Relaxed surfaces of Ba2Ni3 (P-3m1)

Miller indices refer to the conventional cell with roughly a = 4.2 Å, c = 9.0 Å. A slab's termination, or an adsorbate's site, needn't be the most stable one. Unless it was free, the lattice is the bulk crystal's, which may come from another functional.

A (0001) slab (2 Ba and 3 Ni atoms), relaxed in RPBE:
5
Lattice="4.1423 0 0 -2.0711 3.5873 0 0 0 20.8256" pbc="T T F"
Ba 2.071 1.196 7.908
Ni 0 2.392 10.069
Ni 0 0 10.413
Ni 2.071 1.196 10.756
Ba 0 2.392 12.918

A (0001) slab with C added as an adsorbate (6 Ba, 1 C and 9 Ni atoms), relaxed in RPBE with the first 9 atoms held:
16
Lattice="0 7.1747 0 -6.2134 3.5873 0 0 0 20.8256" pbc="T T F"
Ba -2.071 1.196 6.658
Ba -4.142 4.783 6.658
Ba 0 4.783 6.658
Ni -4.142 2.392 8.819
Ni 0 2.392 8.819
Ni -2.071 5.979 8.819
Ni 0 0 9.163
Ni -2.071 3.587 9.163
Ni -4.142 7.175 9.163
Ni -4.142 4.783 9.502
Ni 0 4.783 9.502
Ni -2.071 1.196 9.768
C -2.071 1.196 11.514
Ba -4.298 2.482 11.85
Ba -2.071 5.799 11.85
Ba -6.058 6.069 11.85

A (0001) slab with C added as an adsorbate (6 Ba, 1 C and 9 Ni atoms), relaxed in RPBE with the first 9 atoms held:
16
Lattice="0 7.1747 0 -6.2134 3.5873 0 0 0 20.8256" pbc="T T F"
Ba -2.071 1.196 6.658
Ba -4.142 4.783 6.658
Ba 0 4.783 6.658
Ni -4.142 2.392 8.819
Ni 0 2.392 8.819
Ni -2.071 5.979 8.819
Ni 0 0 9.163
Ni -2.071 3.587 9.163
Ni -4.142 7.175 9.163
Ni -4.115 4.802 9.47
Ni -0.003 4.75 9.47
Ni -2.14 1.235 9.719
C -0.798 0.461 10.671
Ba -4.505 2.601 11.687
Ba -0.156 2.674 11.872
Ba -2.393 5.973 11.872

A (0001) slab with CH3 added as an adsorbate (6 Ba, 1 C, 3 H and 9 Ni atoms), relaxed in RPBE with the first 9 atoms held:
19
Lattice="0 7.1747 0 -6.2134 3.5873 0 0 0 20.8256" pbc="T T F"
Ba -2.071 1.196 6.658
Ba -4.142 4.783 6.658
Ba 0 4.783 6.658
Ni -4.142 2.392 8.819
Ni 0 2.392 8.819
Ni -2.071 5.979 8.819
Ni 0 0 9.163
Ni -2.071 3.587 9.163
Ni -4.142 7.175 9.163
Ni -2.073 1.197 9.496
Ni -4.14 4.784 9.496
Ni 0 4.781 9.496
Ba 0 2.294 11.721
Ba -4.23 2.445 11.721
Ba -1.984 6.032 11.721
C -0.001 0.004 13.673
H -0.878 0.513 14.139
H -5.339 4.096 14.146
H -0.005 6.168 14.144

A (0001) slab (4 Ba and 6 Ni atoms, net moment 2 μB), relaxed in r2SCAN+rVV10:
10
Lattice="4.1423 0 0 -2.0711 3.5873 0 0 0 29.8634" pbc="T T F"
Ba 2.071 1.196 7.933
Ni 0 2.392 10.052
Ni 0 0 10.338
Ni 2.071 1.196 10.64
Ba 0 2.392 12.803
Ba 2.071 1.196 17.061
Ni 0 2.392 19.223
Ni 0 0 19.526
Ni 2.071 1.196 19.811
Ba 0 2.392 21.93

A (0001) slab with Ba6Ni beyond the crystal's formula (12 Ba and 10 Ni atoms, net moment 0.8 μB), relaxed in r2SCAN+rVV10:
22
Lattice="4.1423 0 0 0 7.1747 0 0 0 39.0147" pbc="T T F"
Ba 0 3.904 8.366
Ba 2.071 0.187 9.597
Ni 2.071 4.325 10.652
Ni 0 5.371 10.954
Ba 0 2.674 12.447
Ba 2.071 6.119 13.249
Ba 2.071 1.217 17.014
Ba 0 4.764 17.085
Ni 0 2.388 19.204
Ni 2.071 5.983 19.253
Ni 0 0 19.507
Ni 2.071 3.587 19.507
Ni 2.071 1.191 19.762
Ni 0 4.787 19.811
Ba 0 2.41 21.929
Ba 2.071 5.958 22.001
Ba 2.071 1.056 25.765
Ba 0 4.501 26.567
Ni 0 1.803 28.061
Ni 2.071 2.85 28.363
Ba 2.071 6.988 29.417
Ba 0 3.271 30.649

A (0001) slab with Ba8Ni2 beyond the crystal's formula (12 Ba and 8 Ni atoms, net moment 3.2 μB), relaxed in r2SCAN+rVV10:
20
Lattice="4.1423 0 0 0 7.1747 0 0 0 39.0147" pbc="T T F"
Ba 2.071 1.155 9.444
Ba 0 4.71 9.368
Ni 2.071 3.557 11.131
Ba 0 2.416 12.983
Ba 2.071 5.927 12.963
Ba 0 4.788 17.047
Ba 2.071 1.194 17.051
Ni 0 2.393 19.225
Ni 2.071 5.978 19.234
Ni 0 0 19.507
Ni 2.071 3.587 19.507
Ni 2.071 1.196 19.78
Ni 0 4.782 19.79
Ba 0 2.387 21.968
Ba 2.071 5.981 21.964
Ba 0 4.759 26.032
Ba 2.071 1.247 26.052
Ni 2.071 3.618 27.884
Ba 0 2.465 29.646
Ba 2.071 6.02 29.57
